Relaxed point defects in MgV2Ru3 (P-3m1)

Each is one defect in a periodic cell, named by the atoms that it adds and removes. Nearby atoms may have rearranged, and its site needn't be the most stable one. Unless it was free, the lattice is the bulk crystal's, which may come from another functional.

One V vacancy (Mg12Ru36V23), relaxed in r2SCAN:
71
Lattice="8.4691 0 -5.2514 -4.2345 7.3344 -5.2514 4.2345 7.3344 5.2514" pbc="T T T"
Ru 6.322 3.688 -7.876
Ru 4.235 7.324 -7.849
Ru 6.361 11.008 -7.849
V 4.241 4.941 -6.963
V 2.171 8.59 -7.005
V 6.296 8.587 -7.005
Ru 2.109 6.107 -6.206
Ru 6.364 6.107 -6.204
Ru 4.235 9.779 -6.211
Mg 0.016 7.326 -5.259
Mg 8.468 0.068 -5.223
Mg 6.411 3.633 -5.223
Mg 4.236 7.337 -5.242
Mg 2.119 10.999 -5.242
Mg 6.349 11.002 -5.242
Ru 6.291 1.189 -4.263
Ru 0 4.884 -4.282
Ru 4.252 4.884 -4.314
Ru 8.47 4.959 -4.263
Ru -2.058 8.521 -4.263
Ru 2.115 8.553 -4.282
Ru 6.357 8.556 -4.282
Ru 4.233 12.228 -4.282
Ru 8.465 12.242 -4.314
V 4.255 2.433 -3.566
V -2.117 6.136 -3.566
V 6.377 6.097 -3.565
V -0.025 9.765 -3.565
V 4.235 9.779 -3.596
V 6.352 13.475 -3.565
V 2.127 6.101 -3.546
V 8.473 9.793 -3.546
Ru 2.15 3.683 -2.625
Ru 6.342 3.672 -2.597
Ru 0.025 7.317 -2.625
Ru 4.237 7.327 -2.627
Ru 8.472 7.365 -2.625
Ru 2.109 11.004 -2.627
Ru 6.357 11.007 -2.627
V 8.471 4.826 -1.754
V 2.121 1.218 -1.676
V 0.002 4.895 -1.676
V 4.276 4.858 -1.711
V 2.122 8.555 -1.708
V 6.351 8.561 -1.708
V 10.581 8.556 -1.676
V -0.048 12.204 -1.711
V 4.231 12.221 -1.708
Ru 0 2.445 -1.085
Ru 4.224 2.437 -0.952
Ru 6.352 6.121 -0.955
Ru 10.585 6.125 -0.952
Ru 0.008 9.774 -0.955
Ru 4.235 9.779 -0.98
Ru 2.121 6.107 -0.946
Ru 8.472 9.785 -0.946
Ru 2.111 13.446 -0.946
Mg 2.058 3.632 0.028
Mg 4.234 7.338 -0.001
Mg 8.454 7.325 -0.008
Mg -0.001 7.353 -0.008
Mg 2.121 11 -0.001
Mg 6.349 10.999 -0.001
Ru 4.221 4.877 0.938
Ru 2.122 8.56 0.969
Ru 6.346 8.559 0.969
V 2.096 6.1 1.685
V 6.338 6.109 1.705
V 4.235 9.779 1.741
Ru 4.231 7.298 2.626
Ru 8.441 7.322 2.626
